Relaxed surfaces of Y2RhZn (P21/m)

Miller indices refer to the conventional cell with roughly a = 5.7 Å, b = 4.5 Å, c = 7.6 Å, beta = 110.5°. A slab's termination, or an adsorbate's site, needn't be the most stable one. Unless it was free, the lattice is the bulk crystal's, which may come from another functional.

A (010) slab (4 Rh, 8 Y and 4 Zn atoms), relaxed in RPBE:
16
Lattice="5.7526 0 0 -2.8097 7.2907 0 0 0 21.9425" pbc="T T F"
Zn 1.229 1.443 7.579
Y 4.085 0.407 7.763
Y 2.819 4.148 7.772
Rh 0.053 5.198 7.911
Rh 2.858 2.069 9.659
Y -0.073 3.157 9.811
Y -1.305 6.666 9.904
Zn 1.539 5.679 9.975
Y 4.248 0.625 12.039
Zn 1.404 1.612 11.967
Y 3.016 4.134 12.131
Rh 0.085 5.222 12.283
Rh 2.89 2.092 14.031
Y 0.124 3.143 14.17
Y -1.142 6.883 14.179
Zn 1.714 5.848 14.364

A (010) slab with O added as an adsorbate (1 O, 8 Rh, 16 Y and 8 Zn atoms), relaxed in RPBE with the first 16 atoms held:
33
Lattice="2.943 7.2907 0 -8.5623 7.2907 0 0 0 21.9425" pbc="T T F"
Zn -7.334 8.734 6.329
Zn -1.581 8.734 6.329
Y -2.934 4.148 6.522
Y -4.477 7.698 6.513
Y 1.276 7.698 6.513
Y -5.744 11.439 6.522
Rh -5.699 5.198 6.661
Rh 0.053 5.198 6.661
Rh -5.704 9.359 8.409
Rh 0.048 9.359 8.409
Y -0.073 3.157 8.561
Y -2.882 10.448 8.561
Zn -4.214 5.679 8.725
Zn 1.539 5.679 8.725
Y -7.058 6.666 8.654
Y -1.305 6.666 8.654
Y -2.769 4.07 10.839
Rh 0.008 5.182 10.83
Y -4.362 7.949 10.762
Y 1.417 7.853 10.844
Zn -1.428 8.812 10.759
Zn -7.223 8.961 10.768
Y -5.578 11.458 10.898
Rh -5.671 5.235 11.046
Rh -5.675 9.409 12.767
Rh 0.032 9.35 12.776
Y -6.918 6.902 12.908
Y -2.713 10.417 12.905
Zn -4.04 5.857 13.048
Y 0.003 3.296 13.137
Y -1.061 6.665 13.132
Zn 1.813 5.771 13.266
O 0.023 5.149 14.165

A (010) slab with O added as an adsorbate (1 O, 8 Rh, 16 Y and 8 Zn atoms), relaxed in RPBE with the first 16 atoms held:
33
Lattice="2.943 7.2907 0 -8.5623 7.2907 0 0 0 21.9425" pbc="T T F"
Zn -7.334 8.734 6.329
Zn -1.581 8.734 6.329
Y -2.934 4.148 6.522
Y -4.477 7.698 6.513
Y 1.276 7.698 6.513
Y -5.744 11.439 6.522
Rh -5.699 5.198 6.661
Rh 0.053 5.198 6.661
Rh -5.704 9.359 8.409
Rh 0.048 9.359 8.409
Y -0.073 3.157 8.561
Y -2.882 10.448 8.561
Zn -4.214 5.679 8.725
Zn 1.539 5.679 8.725
Y -7.058 6.666 8.654
Y -1.305 6.666 8.654
Y -4.202 7.948 10.569
Zn -1.355 8.926 10.653
Y 1.406 7.834 10.842
Y -5.646 11.357 10.751
Y -2.901 4.228 10.901
Rh 0.019 5.33 11.048
Rh -5.691 5.485 11.016
Zn -7.073 8.557 11.118
Rh 0.01 9.469 12.786
Y -0.154 3.179 12.862
Y -3.004 10.282 12.869
Y -1.439 6.975 12.986
O -3.425 7.987 13.007
Rh -5.986 9.991 13.006
Zn 1.825 5.384 13.223
Y -5.353 7.079 13.417
Zn -3.271 4.41 13.993
